Relaxed structures: P-3m1 BaMg2As2(0001) on P21 Te2O5(100)

2 cells of BaMg2As2(0001) on 1 of Te2O5(100), with [11-20] along [010]; the film is strained by +4.8% and +2.1% in the plane and −1.8% along its normal. The learned potential PET-MAD placed the film on the substrate, for up to three pairs of terminations. DFT then relaxed up to 6 Å on each side of the interface, with the rest of the substrate held and the rest of the film rigid, and the same atoms of each slab alone.

The interface (12 As, 6 Ba, 12 Mg, 40 O and 16 Te atoms), relaxed in r2SCAN+rVV10:
86
Lattice="4.6808 0 0 0 7.9026 0 0 0 56" pbc="T T F"
O 2.295 4.751 6.749
O 0.811 2.86 8.011
Te 1.845 4.409 8.439
Te 4.62 1.364 9.045
O 2.746 6.081 8.982
O 1.593 0.471 9.15
O 3.033 3.404 9.575
O 0.617 5 9.856
O 3.911 0.094 10.574
O 0.459 2.379 10.622
Te 2.284 7.048 10.572
Te 4.17 3.946 11.132
O 3.298 5.524 11.593
O 3.079 2.778 12.219
O 0.756 4.254 12.54
O 0.985 1.481 13.218
Te 1.836 3.074 13.657
O 2.779 4.661 14.158
Te 0.009 7.883 14.242
O 1.652 6.994 14.327
O 3.064 2.071 14.798
O 0.724 3.552 15.187
Te 2.35 5.642 15.743
O 3.993 6.532 15.658
O 0.438 0.962 15.827
Te 4.176 2.549 16.329
O 3.325 4.142 16.767
O 3.051 1.407 17.394
O 0.71 2.811 17.775
O 0.985 0.075 18.401
Te 1.836 1.668 18.84
O 2.779 3.255 19.341
Te 0.009 6.478 19.425
O 1.652 5.588 19.511
O 3.064 0.666 19.981
O 0.724 2.146 20.371
O 3.993 5.126 20.841
Te 2.35 4.237 20.927
O 0.438 7.459 21.011
Te 4.176 1.143 21.512
O 3.325 2.736 21.951
O 3.111 0.005 22.681
O 0.775 1.44 22.888
O 1.014 6.648 23.703
Te 1.852 0.387 24.086
O 1.261 4.114 24.438
O 2.793 2.018 24.527
Te 4.497 5.321 24.621
O 3.049 7.298 25.355
O 0.665 0.926 25.489
Te 1.966 2.965 25.982
O 3.54 4.043 26.201
O 0.402 5.976 26.324
Te 4.104 7.85 26.957
O 2.863 1.511 27.106
Mg 4.495 4.818 27.983
Mg 2.449 1.509 28.997
O 0.741 6.248 29.095
As 2.541 6.558 29.093
As 0.161 2.61 29.583
Ba 0.205 7.75 31.339
Ba 2.496 3.984 31.471
As 2.519 1.267 33.468
As 0.179 5.218 33.468
Mg 0.179 2.578 34.254
Mg 2.519 6.529 34.254
Mg 2.519 1.271 36.139
Mg 0.178 5.222 36.139
As 0.178 2.583 36.925
As 2.518 6.534 36.925
Ba 2.519 3.9 38.991
Ba 0.178 7.851 38.991
As 2.519 1.267 41.056
As 0.179 5.218 41.056
Mg 0.179 2.578 41.842
Mg 2.519 6.529 41.842
Mg 2.519 1.271 43.727
Mg 0.178 5.222 43.727
As 0.178 2.583 44.513
As 2.518 6.534 44.513
Ba 2.518 3.895 46.561
Ba 0.178 7.846 46.561
As 2.514 1.265 48.7
As 0.174 5.216 48.7
Mg 0.174 2.577 49.226
Mg 2.515 6.528 49.226

The strained slab of P-3m1 BaMg2As2(0001) alone (12 As, 6 Ba and 12 Mg atoms), relaxed in r2SCAN+rVV10:
30
Lattice="4.6808 0 0 0 7.9026 0 0 0 33.6" pbc="T T F"
Mg 2.473 1.257 6.563
Mg 0.132 5.208 6.563
As 0.133 2.566 7.093
As 2.473 6.517 7.093
Ba 2.475 3.889 9.231
Ba 0.135 7.84 9.231
As 2.477 1.248 11.279
As 0.137 5.199 11.279
Mg 0.137 2.559 12.065
Mg 2.478 6.51 12.065
Mg 2.477 1.251 13.95
Mg 0.137 5.203 13.95
As 0.136 2.563 14.736
As 2.477 6.515 14.736
Ba 2.477 3.88 16.802
Ba 0.137 7.831 16.802
As 2.477 1.248 18.867
As 0.137 5.199 18.867
Mg 0.137 2.559 19.653
Mg 2.478 6.51 19.653
Mg 2.477 1.251 21.537
Mg 0.137 5.203 21.537
As 0.136 2.563 22.324
As 2.477 6.515 22.324
Ba 2.477 3.876 24.371
Ba 0.136 7.827 24.371
As 2.473 1.246 26.511
As 0.132 5.197 26.511
Mg 0.133 2.558 27.037
Mg 2.473 6.509 27.037

The interface (12 As, 6 Ba, 12 Mg, 40 O and 16 Te atoms), relaxed in r2SCAN+rVV10:
86
Lattice="4.6808 0 0 0 7.9026 0 0 0 56" pbc="T T F"
O 1.704 5.208 6.665
O 0.927 2.917 7.856
Te 1.797 4.562 8.324
Te 0.091 1.402 8.878
O 2.829 6.149 8.881
O 1.78 0.601 9.045
O 3.09 3.527 9.347
O 0.649 5.089 9.785
O 4.097 0.105 10.419
O 0.486 2.457 10.459
Te 2.425 7.148 10.463
Te 4.166 3.996 10.977
O 3.304 5.565 11.489
O 3.054 2.798 12.018
O 0.733 4.26 12.411
O 0.985 1.481 13.051
Te 1.836 3.074 13.49
O 2.779 4.661 13.992
Te 0.009 7.883 14.075
O 1.652 6.994 14.161
O 3.064 2.071 14.632
O 0.724 3.552 15.021
O 3.993 6.532 15.492
Te 2.35 5.642 15.577
O 0.438 0.962 15.661
Te 4.176 2.549 16.162
O 3.325 4.142 16.601
O 3.051 1.407 17.227
O 0.71 2.811 17.608
O 0.985 0.075 18.235
Te 1.836 1.668 18.673
O 2.779 3.255 19.175
O 1.652 5.588 19.344
Te 0.009 6.478 19.259
O 3.064 0.666 19.815
O 0.724 2.146 20.204
O 3.993 5.126 20.675
Te 2.35 4.237 20.76
O 0.438 7.459 20.844
Te 4.176 1.143 21.346
O 3.325 2.736 21.784
O 3.157 0.048 22.595
O 0.803 1.455 22.69
O 1.081 6.669 23.656
Te 1.85 0.47 23.951
O 2.68 2.187 24.391
O 0.73 4.012 24.356
Te 4.31 5.54 24.565
O 0.614 1.016 25.298
O 2.988 7.526 25.343
Te 1.703 3.042 25.827
O 2.894 4.549 26.038
O 0.328 6.072 26.241
Te 4.126 0.259 26.901
O 3.239 1.978 26.993
Mg 1.833 5.634 27.461
O 2.656 7.325 28.04
Mg 3.403 2.757 28.808
As 1.084 3.991 29.402
As 3.359 0.123 29.699
Ba 0.943 1.38 31.525
Ba 3.354 5.287 31.478
As 3.302 2.652 33.565
As 0.962 6.604 33.565
Mg 3.302 0.012 34.351
Mg 0.962 3.964 34.351
Mg 3.302 2.656 36.236
Mg 0.962 6.608 36.236
As 3.301 0.017 37.022
As 0.961 3.968 37.022
Ba 0.962 1.334 39.088
Ba 3.302 5.285 39.088
As 3.302 2.652 41.153
As 0.962 6.604 41.153
Mg 3.302 0.012 41.939
Mg 0.962 3.964 41.939
Mg 3.302 2.656 43.823
Mg 0.962 6.608 43.823
As 3.301 0.017 44.61
As 0.961 3.968 44.61
Ba 0.961 1.329 46.657
Ba 3.301 5.28 46.657
As 3.297 2.65 48.797
As 0.957 6.602 48.797
Mg 3.298 0.011 49.323
Mg 0.957 3.962 49.323
